Relaxed structures from a DFT study of a free-standing (112) film of 8 cation layers cut from tetragonal (P42/nmc) HfO2; indexed on a 3.6 × 3.6 × 5.2 Å cell, with 5 H2O taken up on each face per 36 Å² cell

They can include metastable forms, forms that only their symmetry keeps from distorting, and reference structures, such as a clean host or a free molecule. Many lattices were held, and may come from another functional. Learned potentials proposed many of the starting structures, and made any amorphous part.

A film (20 H, 16 Hf and 42 O atoms), relaxed in r2SCAN+rVV10:
78
Lattice="5.0421 0 0 0 7.2123 0 0 0 35.7" pbc="T T F"
H 2.397 5.554 7.01
O 2.564 5.835 7.911
H 2.509 5.019 8.52
H 4.474 1.726 8.995
O 4.801 2.639 8.954
H 1.599 6.776 8.977
H 3.548 6.806 9.064
H 4.009 3.166 9.191
H 1.581 3.487 9.269
O 2.344 3.973 9.62
O 1.303 0.122 9.727
H 0.275 0.023 9.825
O 3.884 7.142 9.911
H 0.585 2.275 10.498
H 4.433 5.515 10.647
O 1.162 2.165 11.289
O 4.424 4.797 11.307
Hf 2.55 0.437 11.504
O 3.637 2.188 11.661
Hf 2.52 3.883 11.702
O 1.838 5.807 12.086
O 4.323 0.036 12.598
Hf 5.002 2.019 13.161
Hf 0.043 5.527 13.263
O 1.755 0.913 13.45
O 1.267 3.672 13.42
O 3.79 3.899 13.52
O 1.263 5.834 14.925
O 4.281 1.488 14.963
O 3.784 5.985 15.06
Hf 2.521 4.143 15.182
Hf 2.488 0.418 15.292
O 1.781 2.35 15.799
O 4.323 3.838 16.265
Hf 5.019 5.774 16.769
Hf 5.019 2.045 16.899
O 1.236 0.23 17.019
O 1.807 4.722 17.108
O 3.755 0.357 17.151
O 1.233 2.382 18.55
O 4.328 5.228 18.592
O 3.757 2.509 18.68
Hf 2.497 0.693 18.801
Hf 2.498 4.176 18.931
O 1.8 6.114 19.433
O 4.302 0.388 19.9
Hf 5.008 2.32 20.408
Hf 5.041 5.807 20.518
O 1.262 3.966 20.64
O 1.76 1.251 20.738
O 3.783 4.118 20.776
O 1.267 6.053 22.181
O 4.275 1.826 22.25
O 3.787 6.28 22.28
Hf 2.563 4.424 22.437
Hf 2.48 0.721 22.539
O 1.8 2.704 23.101
O 4.357 4.145 23.612
O 1.113 0.552 24.038
Hf 5.039 6.07 23.998
Hf 0.027 2.303 24.196
O 3.681 0.576 24.412
O 1.901 5.156 24.393
H 1.911 4.439 25.054
H 3.103 0.467 25.203
O 1.362 2.811 25.789
H 2.797 2.719 25.876
O 3.824 2.62 25.974
O 4.863 5.98 26.081
H 4.1 6.466 26.431
H 1.483 6.789 26.508
H 1.025 3.145 26.636
O 2.275 0.104 26.746
H 1.948 1.017 26.704
H 4.12 3.181 26.724
H 5.03 4.935 27.183
O 0.045 4.119 27.792
H 4.902 4.397 28.69

A film (20 H, 16 Hf and 42 O atoms), relaxed in r2SCAN+rVV10:
78
Lattice="5.0421 0 0 0 7.2123 0 0 0 35.7" pbc="T T F"
H 2.323 5.566 7.014
O 2.544 5.84 7.905
H 2.493 5.024 8.515
H 4.468 1.73 8.99
O 4.795 2.643 8.951
H 1.591 6.778 8.979
H 3.537 6.816 9.059
H 4.002 3.17 9.187
H 1.577 3.488 9.266
O 2.339 3.977 9.616
O 1.295 0.129 9.727
H 0.267 0.029 9.823
O 3.874 7.146 9.906
H 0.578 2.281 10.496
H 4.426 5.521 10.643
O 1.156 2.172 11.286
O 4.419 4.804 11.304
Hf 2.543 0.444 11.501
O 3.631 2.195 11.658
Hf 2.515 3.89 11.699
O 1.833 5.814 12.084
O 4.317 0.043 12.594
Hf 4.996 2.026 13.158
Hf 0.038 5.535 13.26
O 1.75 0.92 13.447
O 1.262 3.679 13.417
O 3.785 3.907 13.517
O 1.258 5.841 14.922
O 4.276 1.496 14.96
O 3.779 5.993 15.057
Hf 2.516 4.151 15.179
Hf 2.483 0.426 15.289
O 1.777 2.358 15.797
O 4.318 3.846 16.263
Hf 5.014 5.782 16.766
Hf 5.014 2.053 16.897
O 1.232 0.238 17.017
O 3.75 0.365 17.148
O 1.803 4.731 17.105
O 1.229 2.39 18.548
O 4.324 5.236 18.59
O 3.753 2.517 18.678
Hf 2.493 0.701 18.798
Hf 2.494 4.185 18.929
O 1.797 6.122 19.431
O 4.299 0.397 19.897
Hf 5.004 2.329 20.406
Hf 5.038 5.816 20.515
O 1.258 3.974 20.638
O 1.756 1.259 20.735
O 3.78 4.126 20.773
O 4.272 1.835 22.248
O 1.264 6.062 22.178
O 3.783 6.289 22.277
Hf 2.559 4.433 22.434
Hf 2.476 0.73 22.537
O 1.797 2.713 23.1
O 4.355 4.154 23.609
O 1.11 0.561 24.035
Hf 5.036 6.079 23.995
Hf 0.023 2.312 24.194
O 3.678 0.584 24.41
O 1.899 5.165 24.391
H 1.908 4.449 25.052
H 3.1 0.475 25.2
O 1.355 2.818 25.789
H 2.788 2.728 25.873
O 3.816 2.63 25.969
O 4.86 5.989 26.078
H 4.097 6.476 26.429
H 1.481 6.798 26.507
H 1.018 3.154 26.635
O 2.272 0.114 26.744
H 1.945 1.026 26.702
H 4.112 3.189 26.719
H 5.022 4.944 27.178
O 0.033 4.128 27.787
H 4.897 4.407 28.686

A film (20 H, 16 Hf and 42 O atoms), relaxed in r2SCAN+rVV10:
78
Lattice="5.0421 0 0 0 7.2123 0 0 0 35.5" pbc="T T F"
H 3.645 4.797 6.99
O 3.966 4.796 7.895
H 4.548 3.172 8.368
H 3.161 4.633 8.475
O 0.011 2.379 8.647
H 4.41 1.683 8.878
H 3.483 6.831 8.908
H 1.38 3.787 9.138
H 1.45 5.996 9.533
O 2.04 4.353 9.56
O 1.296 6.97 9.645
O 3.844 0.017 9.708
H 0.279 7.103 9.659
H 0.64 2.23 10.233
H 4.409 5.496 10.454
O 1.179 2.125 11.056
O 4.393 4.806 11.137
Hf 2.54 0.418 11.347
O 3.632 2.196 11.461
Hf 2.497 3.872 11.54
O 1.867 5.803 12.022
O 4.329 0.039 12.417
Hf 4.987 2.014 12.969
Hf 0.027 5.524 13.098
O 1.247 3.658 13.235
O 1.756 0.94 13.278
O 3.78 3.885 13.353
O 4.279 1.488 14.779
O 1.244 5.836 14.76
O 3.769 5.989 14.881
Hf 2.509 4.148 15.008
Hf 2.477 0.425 15.116
O 1.777 2.357 15.631
O 4.311 3.844 16.089
Hf 5.007 5.781 16.595
Hf 5.008 2.051 16.721
O 1.225 0.236 16.844
O 1.797 4.728 16.934
O 3.743 0.363 16.972
O 1.219 2.388 18.374
O 4.317 5.233 18.418
O 3.744 2.514 18.503
Hf 2.485 0.699 18.625
Hf 2.486 4.182 18.757
O 1.79 6.12 19.259
O 4.291 0.394 19.722
Hf 4.995 2.326 20.232
Hf 5.029 5.813 20.343
O 1.25 3.972 20.465
O 1.748 1.258 20.561
O 3.772 4.123 20.601
O 1.255 6.059 22.006
O 4.263 1.831 22.074
O 3.775 6.286 22.103
Hf 2.55 4.43 22.261
Hf 2.467 0.726 22.364
O 1.787 2.709 22.927
O 4.346 4.151 23.436
Hf 5.027 6.075 23.823
O 1.1 0.558 23.862
Hf 0.012 2.308 24.02
O 3.668 0.58 24.236
O 1.889 5.161 24.218
H 1.898 4.445 24.879
H 3.089 0.472 25.027
O 1.342 2.815 25.616
H 2.777 2.723 25.698
O 3.805 2.625 25.794
O 4.852 5.988 25.906
H 4.09 6.476 26.256
H 1.473 6.794 26.335
H 1.936 1.023 26.531
H 1.004 3.149 26.462
H 4.1 3.185 26.545
O 2.264 0.11 26.572
H 5.004 4.94 27.003
O 0.01 4.123 27.612
H 4.867 4.401 28.51

A film (20 H, 16 Hf and 42 O atoms), relaxed in r2SCAN+rVV10:
78
Lattice="5.0421 0 0 0 7.2123 0 0 0 35.4" pbc="T T F"
H 3.624 4.8 7.013
O 3.945 4.795 7.919
H 4.524 3.166 8.394
H 3.141 4.63 8.497
O 5.029 2.374 8.674
H 4.386 1.679 8.907
H 3.463 6.826 8.933
H 1.36 3.779 9.163
O 2.021 4.345 9.585
H 1.43 5.989 9.56
O 3.824 0.013 9.732
O 1.277 6.963 9.671
H 0.26 7.097 9.684
H 0.619 2.222 10.26
H 4.392 5.488 10.479
O 1.16 2.117 11.082
O 4.375 4.799 11.162
Hf 2.522 0.411 11.373
O 3.613 2.188 11.487
Hf 2.479 3.864 11.565
O 1.849 5.795 12.047
O 4.311 0.031 12.443
Hf 4.969 2.006 12.995
Hf 0.009 5.516 13.124
O 1.738 0.932 13.304
O 1.229 3.65 13.261
O 3.762 3.877 13.378
O 4.262 1.479 14.806
O 1.227 5.828 14.785
O 3.751 5.98 14.907
Hf 2.492 4.139 15.033
Hf 2.46 0.416 15.143
O 1.76 2.348 15.658
O 4.294 3.834 16.115
Hf 4.99 5.772 16.62
Hf 4.991 2.041 16.748
O 1.208 0.227 16.872
O 3.725 0.354 16.997
O 1.78 4.72 16.959
O 1.203 2.377 18.404
O 4.301 5.223 18.442
O 3.728 2.503 18.528
Hf 2.47 0.689 18.653
Hf 2.47 4.171 18.781
O 1.773 6.109 19.284
O 4.282 0.383 19.741
Hf 4.98 2.314 20.258
Hf 5.014 5.804 20.368
O 1.23 3.963 20.493
O 1.742 1.252 20.595
O 3.749 4.115 20.616
O 1.241 6.067 22.023
O 4.26 1.797 22.097
O 3.751 6.292 22.138
Hf 2.53 4.427 22.277
Hf 2.449 0.725 22.406
O 1.79 2.699 22.957
O 4.37 4.147 23.353
Hf 5 6.078 23.835
O 1.093 0.542 23.914
Hf 0.002 2.319 24.028
O 1.854 5.144 24.238
O 3.682 0.614 24.319
H 1.871 4.455 24.921
H 3.142 0.508 25.141
O 1.306 2.719 25.667
H 2.783 2.846 25.717
O 3.8 2.979 25.731
H 3.953 3.953 25.842
O 4.545 5.597 25.815
H 3.884 6.163 26.238
H 1.868 1.054 26.495
H 0.944 3.119 26.466
O 2.512 0.358 26.727
H 0.623 5.314 26.903
H 2.007 6.778 27.006
O 1.428 5.15 27.481
H 1.107 5.145 28.387

A film (20 H, 16 Hf and 42 O atoms), relaxed in r2SCAN+rVV10:
78
Lattice="5.0421 0 0 0 7.2123 0 0 0 35" pbc="T T F"
H 2.994 2.696 6.993
O 3.737 3.218 7.321
H 0.18 2.483 7.642
O 1.084 2.222 7.949
H 3.341 3.686 8.085
H 1.415 3.02 8.433
H 1.302 0.793 8.713
H 3.457 6.817 8.77
H 1.811 5.131 9.124
O 1.305 0.001 9.332
O 2.144 4.252 9.35
H 0.288 7.101 9.488
O 3.867 6.999 9.62
H 0.562 2.211 10.16
H 4.377 5.474 10.307
O 1.167 2.143 10.912
O 4.418 4.777 10.994
Hf 2.546 0.418 11.161
O 3.635 2.193 11.254
Hf 2.506 3.887 11.342
O 1.821 5.818 11.763
O 4.315 0.042 12.253
Hf 4.979 2.022 12.799
Hf 0.018 5.517 12.921
O 1.755 0.94 13.097
O 1.246 3.673 13.06
O 3.77 3.875 13.183
O 4.278 1.483 14.607
O 1.247 5.839 14.575
O 3.766 5.983 14.704
Hf 2.501 4.144 14.831
Hf 2.474 0.423 14.937
O 1.772 2.352 15.454
O 4.308 3.84 15.913
Hf 5.003 5.778 16.416
Hf 5.004 2.047 16.546
O 1.222 0.232 16.668
O 3.739 0.359 16.794
O 1.79 4.725 16.757
O 1.217 2.384 18.2
O 4.31 5.23 18.237
O 3.742 2.51 18.325
Hf 2.482 0.695 18.448
Hf 2.482 4.177 18.578
O 1.786 6.115 19.08
O 4.293 0.39 19.539
Hf 4.994 2.32 20.055
Hf 5.022 5.811 20.162
O 1.244 3.972 20.289
O 1.757 1.26 20.387
O 3.768 4.116 20.42
O 1.247 6.08 21.811
O 4.275 1.802 21.897
O 3.765 6.282 21.932
Hf 2.537 4.438 22.072
Hf 2.458 0.722 22.194
O 1.792 2.701 22.739
O 4.34 4.137 23.229
O 1.112 0.55 23.738
Hf 5.025 6.069 23.651
Hf 0.024 2.324 23.832
O 1.895 5.18 24
O 3.686 0.601 24.082
H 1.854 4.483 24.687
H 3.085 0.534 24.838
O 1.346 2.956 25.372
H 2.808 2.855 25.504
O 4.661 5.699 25.643
O 3.825 2.743 25.662
H 4.329 4.819 25.867
H 0.935 3.138 26.222
H 3.819 1.949 26.278
H 3.924 6.925 26.554
H 0.806 6.263 26.912
O 3.587 0.513 27.029
H 2.685 0.25 27.343
O 1.204 6.727 27.677
H 0.464 0.04 28.007

A film (20 H, 16 Hf and 42 O atoms), relaxed in r2SCAN+rVV10:
78
Lattice="5.0421 0 0 0 7.2123 0 0 0 34.3" pbc="T T F"
O 2.264 2.03 7.002
H 3.198 2.218 7.228
H 0.569 2.739 7.333
H 2.036 1.216 7.477
O 4.783 2.831 7.841
H 2.2 3.874 7.992
H 3.509 6.808 8.082
H 4.875 3.667 8.326
H 1.542 6.05 8.581
O 2.024 4.472 8.731
O 1.342 7.03 8.699
H 0.311 7.099 8.782
O 3.894 7.029 8.934
H 0.538 2.164 9.417
H 4.335 5.526 9.647
O 1.154 2.093 10.176
O 4.406 4.77 10.273
Hf 2.543 0.405 10.492
O 3.611 2.189 10.587
Hf 2.481 3.877 10.642
O 1.846 5.8 11.141
O 4.318 0.027 11.561
Hf 4.973 2.007 12.105
Hf 0.009 5.499 12.235
O 1.749 0.933 12.411
O 1.231 3.65 12.356
O 3.761 3.865 12.492
O 4.269 1.472 13.913
O 1.232 5.821 13.889
O 3.754 5.973 14.014
Hf 2.494 4.131 14.136
Hf 2.464 0.41 14.249
O 1.762 2.343 14.762
O 4.297 3.829 15.221
Hf 4.993 5.766 15.726
Hf 4.994 2.037 15.854
O 1.211 0.222 15.977
O 3.728 0.349 16.103
O 1.782 4.714 16.066
O 1.206 2.374 17.509
O 4.301 5.219 17.547
O 3.732 2.5 17.634
Hf 2.472 0.685 17.757
Hf 2.472 4.167 17.886
O 1.776 6.106 18.389
O 4.284 0.381 18.847
Hf 4.984 2.311 19.365
Hf 5.012 5.801 19.472
O 1.234 3.962 19.598
O 1.748 1.251 19.696
O 3.758 4.106 19.73
O 1.238 6.071 21.121
O 4.266 1.792 21.206
O 3.756 6.273 21.241
Hf 2.528 4.429 21.381
Hf 2.448 0.712 21.503
O 1.783 2.692 22.048
O 4.332 4.129 22.537
O 1.102 0.541 23.047
Hf 5.015 6.06 22.96
Hf 0.014 2.316 23.14
O 1.886 5.172 23.309
O 3.677 0.592 23.392
H 1.846 4.475 23.996
H 3.075 0.526 24.147
O 1.337 2.948 24.68
H 2.799 2.848 24.813
O 3.816 2.737 24.971
O 4.653 5.689 24.952
H 4.32 4.809 25.176
H 0.927 3.132 25.53
H 3.812 1.941 25.586
H 3.917 6.917 25.859
H 0.798 6.263 26.213
O 3.583 0.506 26.336
H 2.678 0.246 26.646
O 1.196 6.736 26.973
H 0.455 0.05 27.298
